Relaxed structures from a DFT study of an O vacancy near the interface of SiO2 on Si(001) (model 2)

They can include metastable forms and reference structures, such as a clean host or a free molecule. Learned potentials proposed many of the starting structures, and made any amorphous part.

A reaction's end (FH7O83Si167), relaxed in r2SCAN:
258
Lattice="12.1738 0 0 0 12.1738 0 0.0833 -0.0539 29.9199" pbc="T T T"
H 12.111 8.193 0.052
Si 9.056 6.963 0.202
Si 7.016 10.759 0.542
Si 4.099 5.262 0.663
O 7.841 7.946 0.663
Si 0.925 0.42 0.81
O 8.593 5.587 0.918
H 3.513 1.248 1.118
Si 10.045 3.022 1.085
O 3.855 6.813 1.056
Si 11.151 7.77 1.087
O 2.033 11.436 1.144
Si 4.899 1.773 1.218
Si 0.008 4.111 1.216
Si 10.898 11.657 1.256
Si 7.303 8.855 1.94
O 2.973 9.115 1.885
Si 6.133 0.067 2.213
Si 8.719 4.607 2.227
Si 1.118 2.349 2.292
Si 4.724 3.774 2.367
Si 3.528 7.664 2.412
Si 9.904 1.165 2.476
Si 12.04 6.083 2.46
Si 10.98 9.669 2.464
Si 2.499 10.579 2.457
Si 6.724 4.293 3.534
Si 5.573 8.017 3.507
Si 7.913 0.68 3.636
Si 9.017 9.207 3.621
Si 4.338 11.514 3.617
Si 2.941 3.023 3.675
Si 1.781 6.693 3.701
Si 10.256 5.479 3.817
Si 0.62 10.24 3.828
Si 11.628 1.831 3.869
Si 6.114 6.145 4.899
Si 3.659 1.183 4.975
Si 7.29 2.498 4.99
Si 2.375 4.856 5.048
Si 9.622 7.369 5.045
Si 4.923 9.732 5.018
Si 8.473 11.014 5.019
Si 0.027 12.127 5.126
Si 10.952 3.676 5.154
Si 1.206 8.447 5.167
Si 4.273 5.499 6.308
Si 1.87 0.588 6.414
Si 5.467 1.852 6.352
Si 9.092 3.059 6.426
Si 7.84 6.728 6.409
Si 11.484 7.909 6.433
Si 3.085 9.114 6.404
Si 6.685 10.382 6.409
Si 10.315 11.565 6.405
Si 0.598 4.294 6.482
Si 6.073 0.035 7.743
Si 4.862 3.682 7.721
Si 3.66 7.29 7.746
Si 9.719 1.222 7.764
Si 1.23 2.425 7.769
Si 8.48 4.897 7.771
Si 12.123 6.111 7.818
Si 7.262 8.555 7.776
Si 10.919 9.752 7.78
Si 2.457 10.944 7.767
Si 7.899 0.615 9.113
Si 11.565 1.813 9.121
Si 3.043 3.068 9.119
Si 6.666 4.275 9.134
Si 1.812 6.739 9.124
Si 5.443 7.935 9.134
Si 9.093 9.151 9.132
Si 0.599 10.359 9.114
Si 4.257 11.602 9.117
Si 10.3 5.486 9.159
Si 12.181 -0.006 10.506
Si 3.643 1.237 10.495
Si 7.271 2.417 10.477
Si 10.929 3.631 10.478
Si 2.415 4.902 10.467
Si 6.07 6.12 10.491
Si 9.702 7.341 10.492
Si 1.196 8.559 10.507
Si 4.828 9.78 10.474
Si 8.515 10.985 10.495
Si 9.103 2.989 11.827
Si 0.58 4.29 11.815
Si 4.238 5.509 11.837
Si 6.655 10.404 11.801
Si 1.834 0.609 11.881
Si 5.459 1.825 11.872
Si 7.889 6.751 11.856
Si 11.517 7.961 11.857
Si 3.011 9.209 11.868
Si 10.359 11.557 11.877
Si 8.485 4.847 13.111
Si 9.733 1.189 13.243
Si 1.232 2.481 13.165
Si 4.875 3.683 13.197
Si 12.083 6.106 13.164
Si 3.622 7.357 13.163
Si 7.282 8.639 13.173
Si 6.023 12.149 13.242
Si 10.956 9.757 13.307
Si 2.415 10.983 13.337
Si 1.741 6.778 14.441
Si 11.604 1.893 14.53
Si 3.06 3.063 14.538
Si 6.718 4.294 14.539
Si 10.235 5.459 14.511
Si 5.469 7.984 14.495
Si 7.865 0.538 14.569
Si 9.052 9.244 14.624
Si 0.58 10.395 14.744
Si 4.266 11.526 14.732
Si 2.503 5.008 15.736
Si 7.414 2.451 15.818
Si 6.294 6.237 15.811
Si 9.282 7.224 15.771
Si 11.001 3.705 15.925
Si 12.155 0.165 16.014
Si 3.687 1.286 15.976
Si 1.125 8.445 16.014
Si 4.829 9.592 16.106
Si 8.462 11.016 16.138
O 7.798 6.739 16.42
H 11.799 6.017 16.65
Si 11.342 7.398 16.968
Si 4.19 6.047 17.053
Si 10.096 0.282 17.228
Si 5.611 2.006 17.193
Si 9.338 2.599 17.19
Si 0.764 4.328 17.169
Si 3.191 8.25 17.318
Si 1.875 0.679 17.363
Si 6.717 9.993 17.523
O 5.458 3.421 17.991
H 2.265 11.598 18.061
O 6.025 0.91 18.317
F 0.672 5.353 18.447
Si 1.642 2.701 18.553
O 11.211 7.534 18.591
O 9.038 3.308 18.659
Si 4.327 4.359 18.679
O 10.37 9.999 18.839
O 3.016 8.554 18.926
O 3.075 3.373 18.992
Si 6.004 11.631 19.016
Si 10.606 11.54 19.299
O 6.289 7.081 19.447
Si 7.213 8.437 19.357
O 8.788 8.028 19.523
Si 10.326 8.527 19.496
O 4.516 11.385 19.619
O 12.14 11.748 19.822
O 0.714 2.73 19.884
O 4.894 4.907 20.091
Si 8.963 3.105 20.265
O 7.04 11.642 20.264
Si 2.986 8.321 20.533
O 8.052 1.824 20.607
Si 5.425 6.336 20.624
H 6.831 9.204 20.564
O 9.652 11.88 20.571
O 10.444 2.804 20.821
O 2.355 0.025 20.859
O 11.052 8.647 20.925
Si 8.202 0.273 21.031
O 8.32 4.384 21.027
O 4.135 7.259 20.987
O 1.502 7.88 20.996
Si 3.683 11.268 20.996
Si 11.994 2.671 21.216
Si 0.774 12.075 21.2
O 3.291 9.728 21.251
Si 12.229 7.872 21.723
O 11.73 6.339 21.785
O 0.163 1.235 21.882
O 6.382 5.966 21.886
O 0.64 10.876 22.248
O 4.606 11.727 22.234
O 0.144 3.814 22.291
Si 7.371 4.74 22.305
H 8.067 0.1 22.478
O 6.569 3.394 22.739
Si 12.021 5.255 22.934
O 0.089 8.575 23.195
Si 12.211 10.159 23.549
O 8.244 5.189 23.599
O 1.158 5.767 23.709
Si 4.603 0.009 23.779
O 4.947 1.58 23.784
O 10.709 10.727 23.781
O 10.82 5.274 23.998
Si 6.113 2.635 24.098
O 3.136 11.892 24.398
Si 9.438 4.768 24.618
O 9.569 3.154 24.732
O 5.71 11.409 24.651
O 7.341 1.838 24.81
O 8.205 10.632 24.773
O 5.591 6.361 24.943
O 0.962 10.468 24.851
O 3.238 5.191 25.014
O 6.313 8.885 24.952
Si 9.729 11.081 25.019
O 5.516 3.749 25.095
O 9.672 0.523 25.231
Si 1.654 5.393 25.185
Si 8.839 1.899 25.436
Si 6.727 10.392 25.358
Si 4.748 5.095 25.497
Si 2.379 10.961 25.474
O 0.967 3.973 25.61
Si 6.043 7.601 25.876
O 3.31 9.697 25.873
O 9.218 5.443 26.078
O 1.287 6.617 26.188
O 10.307 10.165 26.218
O 2.91 2.453 26.558
O 7.384 7.235 26.701
O 0.446 1.553 26.814
Si 1.373 2.907 26.768
O 4.863 7.91 26.937
O 2.136 11.745 26.865
O 8.754 2.222 27.016
O 6.677 10.535 26.99
O 4.735 5.169 27.113
H 3.619 2.652 27.179
Si 8.283 6.021 27.268
Si 3.73 8.996 27.282
O 12.017 8.499 27.491
Si 1.092 7.429 27.579
Si 11.123 9.869 27.569
Si 0.897 0.225 27.662
O 7.309 4.814 27.765
O 11.998 11.207 27.849
O 2.425 8.294 27.926
O 5.428 2.925 28.08
O 1.139 3.688 28.149
Si 5.771 4.517 28.152
O 5.496 0.299 28.262
O 4.409 10.062 28.311
Si 5.826 10.872 28.358
O 9.277 0.154 28.492
Si 8.866 1.722 28.532
O 9.147 6.604 28.514
O 0.911 6.279 28.724
O 9.997 9.787 28.759
Si 5.854 1.679 29.041
O 1.271 0.739 29.157
O 7.448 1.819 29.299
Si 1.303 4.791 29.296
O 9.865 2.657 29.393
O 5.486 5.138 29.609
Si 9.385 11.096 29.58
O 2.874 4.731 29.749

A reaction's end (FH7O83Si167), relaxed in r2SCAN:
258
Lattice="12.1738 0 0 0 12.1738 0 0.0833 -0.0539 29.9199" pbc="T T T"
H 12.11 8.186 0.045
Si 9.056 6.958 0.207
Si 7.018 10.756 0.535
Si 4.092 5.257 0.664
O 7.84 7.945 0.657
Si 0.928 0.417 0.804
O 8.59 5.586 0.927
H 3.516 1.24 1.118
Si 10.047 3.018 1.084
O 3.85 6.808 1.051
Si 11.153 7.765 1.085
O 2.037 11.432 1.133
Si 4.902 1.768 1.215
Si 0.01 4.105 1.212
Si 10.902 11.654 1.248
Si 7.306 8.853 1.936
O 2.976 9.111 1.878
Si 6.139 0.063 2.208
Si 8.723 4.6 2.23
Si 1.124 2.344 2.287
Si 4.727 3.768 2.365
Si 3.529 7.661 2.408
Si 2.504 10.576 2.447
Si 9.912 1.159 2.473
Si 12.045 6.077 2.455
Si 10.985 9.666 2.457
Si 6.728 4.284 3.531
Si 5.576 8.011 3.5
Si 7.921 0.672 3.629
Si 9.023 9.2 3.614
Si 4.343 11.508 3.608
Si 2.946 3.015 3.673
Si 1.785 6.688 3.698
Si 10.264 5.47 3.816
Si 0.626 10.235 3.82
Si 11.639 1.823 3.866
Si 6.12 6.139 4.892
Si 3.669 1.175 4.97
Si 7.3 2.489 4.985
Si 2.382 4.85 5.044
Si 9.63 7.362 5.038
Si 4.928 9.726 5.01
Si 8.483 11.006 5.012
Si 0.039 12.118 5.123
Si 10.964 3.666 5.151
Si 1.211 8.444 5.162
Si 5.479 1.841 6.344
Si 4.28 5.492 6.303
Si 1.886 0.575 6.413
Si 9.104 3.046 6.42
Si 7.848 6.719 6.4
Si 11.491 7.903 6.428
Si 3.092 9.109 6.397
Si 6.694 10.373 6.398
Si 10.326 11.554 6.399
Si 0.608 4.282 6.48
Si 6.086 0.024 7.734
Si 4.873 3.671 7.71
Si 3.67 7.287 7.737
Si 9.729 1.207 7.759
Si 1.242 2.41 7.766
Si 8.493 4.887 7.758
Si 12.134 6.103 7.81
Si 7.273 8.548 7.764
Si 10.929 9.744 7.779
Si 2.475 10.934 7.773
Si 7.91 0.597 9.109
Si 11.576 1.791 9.115
Si 3.059 3.048 9.11
Si 6.679 4.263 9.117
Si 10.31 5.478 9.148
Si 1.825 6.731 9.112
Si 5.455 7.935 9.122
Si 9.1 9.141 9.126
Si 0.612 10.349 9.113
Si 4.285 11.587 9.121
Si 2.437 4.89 10.444
Si 3.654 1.216 10.495
Si 7.272 2.402 10.46
Si 10.937 3.615 10.455
Si 6.092 6.118 10.46
Si 9.72 7.335 10.486
Si 1.22 8.55 10.501
Si 4.869 9.772 10.49
Si 8.523 10.968 10.499
Si 12.186 12.149 10.514
Si 9.105 2.971 11.797
Si 0.598 4.269 11.774
Si 4.269 5.501 11.8
Si 7.899 6.748 11.839
Si 6.694 10.383 11.849
Si 1.846 0.58 11.884
Si 5.467 1.811 11.871
Si 11.539 7.959 11.85
Si 3.04 9.204 11.86
Si 10.359 11.528 11.887
Si 1.239 2.468 13.136
Si 8.479 4.833 13.063
Si 12.122 6.087 13.117
Si 3.693 7.352 13.126
Si 9.708 1.173 13.22
Si 4.883 3.686 13.174
Si 7.362 8.612 13.224
Si 10.98 9.736 13.333
Si 6.019 12.143 13.264
Si 2.418 10.948 13.354
Si 10.254 5.423 14.421
Si 1.808 6.761 14.358
Si 11.593 1.856 14.465
Si 3.061 3.081 14.504
Si 6.734 4.274 14.516
Si 5.522 7.97 14.501
Si 7.858 0.532 14.59
Si 9.15 9.159 14.723
Si 0.595 10.351 14.79
Si 4.249 11.518 14.753
Si 2.482 5.014 15.707
Si 10.969 3.67 15.813
Si 6.366 6.21 15.799
Si 3.643 1.315 15.947
Si 7.379 2.451 15.851
Si 9.43 7.08 15.866
Si 12.149 0.183 15.999
Si 1.149 8.325 15.991
Si 4.854 9.577 16.104
Si 8.489 10.995 16.14
O 7.886 6.644 16.427
Si 0.48 4.8 17.001
Si 4.224 6.053 16.993
Si 11.589 7.01 17.095
Si 10.098 0.293 17.207
Si 5.537 1.988 17.195
Si 9.338 2.601 17.174
Si 1.735 1.106 17.309
Si 3.214 8.227 17.288
Si 6.75 9.966 17.52
O 5.242 3.317 18.084
H 2.093 0.103 18.342
O 5.995 0.847 18.254
Si 1.367 3.216 18.484
O 11.475 7.576 18.634
O 9.082 3.28 18.658
Si 4.25 4.451 18.67
O 10.447 10.01 18.788
O 3.004 8.521 18.901
O 2.817 3.766 19.014
Si 5.979 11.59 18.995
O 8.937 7.944 19.328
Si 7.36 8.412 19.313
Si 10.599 11.557 19.276
Si 10.445 8.531 19.417
O 6.368 7.113 19.469
O 4.482 11.337 19.578
O 0.492 2.906 19.808
F 10.783 5.144 19.755
O 12.108 11.8 19.846
O 4.906 4.963 20.058
Si 8.927 3.078 20.256
O 6.962 11.626 20.282
O 7.954 1.812 20.509
H 11.121 5.689 20.457
Si 2.996 8.321 20.509
O 9.58 11.85 20.507
Si 5.462 6.37 20.613
H 7.153 9.19 20.553
O 2.364 0.038 20.842
O 11.072 8.677 20.9
Si 8.148 0.281 20.985
O 10.317 2.641 20.954
O 8.283 4.36 21.015
O 4.177 7.303 20.972
O 1.52 7.843 20.993
Si 3.673 11.262 20.971
Si 11.898 2.712 21.203
O 3.245 9.733 21.234
Si 0.786 12.129 21.189
Si 0.077 7.928 21.715
O 0.254 1.328 21.847
O 11.707 6.387 21.799
O 6.384 5.973 21.892
O 4.601 11.71 22.211
O 12.205 3.872 22.271
Si 7.355 4.73 22.297
O 0.634 10.949 22.26
H 8.059 0.151 22.441
O 6.543 3.393 22.737
Si 11.986 5.289 22.968
O 0.114 8.623 23.18
Si 12.213 10.208 23.548
O 8.237 5.175 23.589
O 1.144 5.785 23.704
Si 4.603 -0.006 23.755
O 4.951 1.562 23.769
O 10.701 10.742 23.774
O 10.794 5.341 24.031
Si 6.102 2.629 24.094
O 3.137 11.888 24.383
Si 9.418 4.777 24.626
O 5.705 11.391 24.63
O 9.582 3.167 24.734
O 7.343 1.853 24.807
O 8.202 10.634 24.766
O 5.605 6.346 24.95
O 6.318 8.873 24.948
O 0.952 10.498 24.859
O 3.235 5.212 24.994
Si 9.722 11.09 25.016
O 5.49 3.733 25.093
O 9.668 0.531 25.227
Si 1.654 5.404 25.18
Si 6.724 10.384 25.348
Si 8.841 1.911 25.433
Si 4.74 5.09 25.493
Si 2.38 10.974 25.473
O 0.964 3.983 25.594
Si 6.039 7.596 25.878
O 3.297 9.701 25.871
O 9.187 5.446 26.082
O 1.285 6.626 26.182
O 10.305 10.172 26.21
O 2.91 2.472 26.53
O 7.368 7.243 26.725
O 0.446 1.56 26.804
Si 1.372 2.914 26.753
O 4.843 7.904 26.921
O 2.148 11.765 26.861
O 8.759 2.231 27.012
O 6.671 10.533 26.979
O 4.715 5.161 27.11
H 3.616 2.632 27.165
Si 8.264 6.02 27.281
Si 3.721 8.997 27.277
O 12.012 8.502 27.482
Si 1.086 7.433 27.578
Si 11.123 9.875 27.56
Si 0.899 0.234 27.655
O 7.29 4.809 27.765
O 12.005 11.21 27.834
O 2.417 8.298 27.927
O 5.412 2.917 28.076
O 1.14 3.695 28.133
Si 5.753 4.51 28.15
O 5.495 0.295 28.255
O 4.409 10.057 28.305
Si 5.826 10.868 28.352
O 9.275 0.157 28.486
Si 8.864 1.725 28.527
O 9.142 6.592 28.52
O 0.906 6.278 28.717
O 9.999 9.792 28.75
Si 5.85 1.675 29.036
O 1.27 0.745 29.151
O 7.444 1.823 29.287
Si 1.298 4.789 29.29
O 9.863 2.656 29.392
O 5.475 5.133 29.605
Si 9.385 11.098 29.574
O 2.868 4.728 29.748

A reaction's end (FH7O83Si167), relaxed in r2SCAN:
258
Lattice="12.1738 0 0 0 12.1738 0 0.0833 -0.0539 29.9199" pbc="T T T"
H 12.112 8.172 0.05
Si 9.063 6.94 0.206
Si 7.02 10.736 0.529
Si 4.109 5.236 0.66
O 7.844 7.921 0.659
Si 0.934 0.393 0.797
O 8.6 5.563 0.922
H 3.524 1.222 1.107
Si 10.061 2.997 1.084
O 3.86 6.786 1.051
Si 11.158 7.744 1.088
O 2.042 11.408 1.133
Si 4.91 1.75 1.21
Si 0.025 4.087 1.209
Si 10.906 11.629 1.243
Si 7.309 8.831 1.935
O 2.984 9.086 1.879
Si 6.142 0.042 2.203
Si 8.732 4.577 2.225
Si 1.132 2.32 2.283
Si 4.735 3.747 2.364
Si 3.537 7.636 2.409
Si 2.51 10.551 2.446
Si 9.918 1.135 2.47
Si 12.052 6.055 2.457
Si 10.989 9.645 2.458
Si 6.736 4.259 3.53
Si 5.583 7.985 3.503
Si 7.926 0.647 3.627
Si 9.027 9.175 3.614
Si 4.35 11.482 3.608
Si 2.953 2.989 3.671
Si 1.793 6.66 3.698
Si 10.27 5.444 3.815
Si 0.633 10.207 3.82
Si 11.645 1.797 3.862
Si 6.127 6.111 4.896
Si 3.674 1.148 4.969
Si 7.305 2.462 4.984
Si 2.389 4.821 5.045
Si 9.634 7.335 5.039
Si 4.934 9.698 5.011
Si 8.485 10.979 5.012
Si 10.969 3.639 5.149
Si 0.045 12.092 5.117
Si 1.217 8.414 5.162
Si 5.484 1.811 6.346
Si 4.288 5.459 6.307
Si 1.889 0.547 6.409
Si 9.11 3.018 6.419
Si 7.854 6.69 6.404
Si 11.497 7.87 6.428
Si 3.098 9.074 6.399
Si 6.699 10.343 6.402
Si 10.334 11.523 6.393
Si 0.614 4.253 6.479
Si 6.09 -0.006 7.738
Si 4.879 3.637 7.717
Si 3.676 7.251 7.744
Si 9.74 1.175 7.751
Si 1.248 2.381 7.766
Si 8.498 4.856 7.762
Si 12.139 6.07 7.813
Si 7.277 8.517 7.771
Si 10.933 9.712 7.774
Si 2.473 10.902 7.764
Si 7.927 0.562 9.101
Si 11.583 1.759 9.113
Si 3.063 3.014 9.118
Si 6.687 4.228 9.125
Si 1.829 6.692 9.121
Si 5.461 7.896 9.132
Si 9.11 9.108 9.128
Si 0.614 10.313 9.109
Si 4.277 11.554 9.112
Si 10.318 5.44 9.153
Si 3.658 1.177 10.498
Si 7.303 2.363 10.457
Si 10.945 3.576 10.464
Si 2.436 4.85 10.46
Si 6.094 6.076 10.479
Si 9.724 7.298 10.486
Si 1.216 8.515 10.502
Si 4.851 9.74 10.481
Si 8.532 10.937 10.498
Si 12.193 12.116 10.506
Si 5.5 1.756 11.844
Si 9.124 2.934 11.82
Si 0.599 4.219 11.797
Si 4.266 5.459 11.822
Si 7.913 6.704 11.85
Si 6.678 10.357 11.818
Si 1.845 0.538 11.887
Si 11.54 7.916 11.854
Si 3.029 9.166 11.866
Si 10.373 11.505 11.886
Si 4.929 3.615 13.145
Si 8.512 4.799 13.097
Si 12.112 6.043 13.132
Si 3.657 7.314 13.146
Si 9.741 1.137 13.25
Si 1.245 2.413 13.16
Si 7.311 8.585 13.181
Si 10.975 9.704 13.318
Si 6.041 12.104 13.26
Si 2.414 10.912 13.365
Si 1.783 6.681 14.398
Si 11.616 1.817 14.536
Si 3.127 2.976 14.466
Si 6.743 4.243 14.514
Si 10.276 5.403 14.485
Si 5.493 7.939 14.497
Si 7.877 0.503 14.601
Si 9.082 9.181 14.641
Si 4.269 11.476 14.744
Si 0.582 10.293 14.797
Si 2.616 4.911 15.639
Si 7.433 2.437 15.842
Si 6.316 6.175 15.795
Si 9.317 7.124 15.763
Si 11.017 3.656 15.891
Si 3.689 1.247 15.973
Si 1.122 8.259 16.015
Si 12.149 0.102 16.064
Si 4.843 9.547 16.106
Si 8.474 10.964 16.161
O 7.824 6.657 16.397
Si 0.825 4.314 16.983
Si 4.22 5.983 17.034
Si 11.192 7.642 17.112
Si 5.602 1.987 17.188
Si 9.367 2.588 17.222
Si 10.095 0.217 17.304
Si 3.207 8.179 17.285
Si 1.857 0.732 17.387
Si 6.721 9.959 17.546
H 0.728 5.474 17.898
O 10.91 8.999 17.986
O 5.376 3.338 18.072
H 2.255 11.684 18.135
O 6.07 0.853 18.242
F 11.217 6.557 18.314
Si 1.567 2.797 18.536
O 9.098 3.375 18.66
Si 4.289 4.351 18.718
O 3.038 8.52 18.885
Si 6.053 11.63 19.039
O 2.971 3.462 19.075
O 8.853 7.911 19.327
Si 7.274 8.377 19.31
Si 10.163 8.862 19.427
O 6.323 7.049 19.452
Si 10.403 11.75 19.542
O 4.552 11.41 19.627
O 9.63 10.338 19.731
O 0.501 2.849 19.766
O 12 11.708 19.9
O 4.874 4.933 20.111
Si 8.899 3.287 20.269
O 7.098 11.778 20.276
Si 3.005 8.328 20.494
H 7.019 9.163 20.542
O 7.817 2.123 20.577
Si 5.432 6.356 20.638
O 11.226 8.515 20.56
O 9.655 0.407 20.713
O 2.312 0.061 20.765
O 10.339 3.018 20.954
O 8.266 4.591 21
O 4.184 7.329 20.982
O 1.565 7.78 20.963
Si 3.64 11.302 20.953
Si 8.08 0.609 21.071
Si 11.913 2.769 21.186
O 3.213 9.767 21.181
Si 0.743 12.134 21.182
Si 0.076 7.838 21.587
O 0.144 1.326 21.796
O 11.709 6.334 21.764
O 6.322 6.021 21.953
O 4.53 11.746 22.217
O 0.212 3.854 22.27
Si 7.354 4.823 22.333
O 0.688 11.003 22.304
H 7.874 0.435 22.511
O 6.596 3.448 22.774
Si 12.032 5.276 22.927
O 12.2 8.631 23.01
Si 12.213 10.175 23.507
O 8.251 5.25 23.618
O 1.151 5.813 23.715
Si 4.583 0.017 23.763
O 4.961 1.582 23.754
O 10.713 10.738 23.764
O 10.83 5.264 23.989
Si 6.112 2.648 24.101
O 3.125 11.899 24.409
Si 9.443 4.781 24.615
O 5.7 11.394 24.604
O 9.545 3.164 24.715
O 8.202 10.64 24.744
O 7.325 1.846 24.834
O 0.975 10.381 24.824
O 6.322 8.876 24.938
O 3.236 5.218 25.013
O 5.609 6.35 24.955
Si 9.725 11.086 25.002
O 5.482 3.737 25.105
O 9.666 0.527 25.216
Si 1.65 5.405 25.181
Si 6.723 10.392 25.327
Si 8.834 1.905 25.432
Si 4.741 5.099 25.503
Si 2.372 10.931 25.456
O 0.979 3.973 25.591
Si 6.061 7.599 25.874
O 3.327 9.688 25.859
O 9.242 5.443 26.084
O 1.276 6.616 26.196
O 10.303 10.162 26.197
O 2.907 2.428 26.558
O 7.405 7.242 26.697
O 0.446 1.552 26.805
Si 1.376 2.905 26.754
O 2.105 11.711 26.843
O 4.881 7.91 26.936
O 8.778 2.223 27.014
O 6.672 10.541 26.959
O 4.724 5.166 27.121
H 3.626 2.667 27.153
Si 8.293 6.018 27.264
Si 3.741 8.992 27.272
O 12.021 8.503 27.492
Si 0.886 0.218 27.649
Si 1.095 7.431 27.585
Si 11.114 9.866 27.553
O 7.306 4.815 27.744
O 11.971 11.215 27.839
O 2.434 8.294 27.917
O 5.432 2.918 28.071
O 1.139 3.696 28.129
Si 5.773 4.51 28.146
O 5.513 0.296 28.251
O 4.414 10.064 28.299
Si 5.835 10.868 28.338
O 9.267 0.141 28.488
Si 8.875 1.713 28.528
O 9.155 6.585 28.518
O 0.929 6.28 28.733
O 9.986 9.773 28.739
Si 5.864 1.675 29.032
O 1.278 0.718 29.145
O 7.457 1.828 29.291
Si 1.314 4.783 29.289
O 9.884 2.633 29.392
O 5.499 5.119 29.61
Si 9.383 11.079 29.571
O 2.886 4.707 29.74
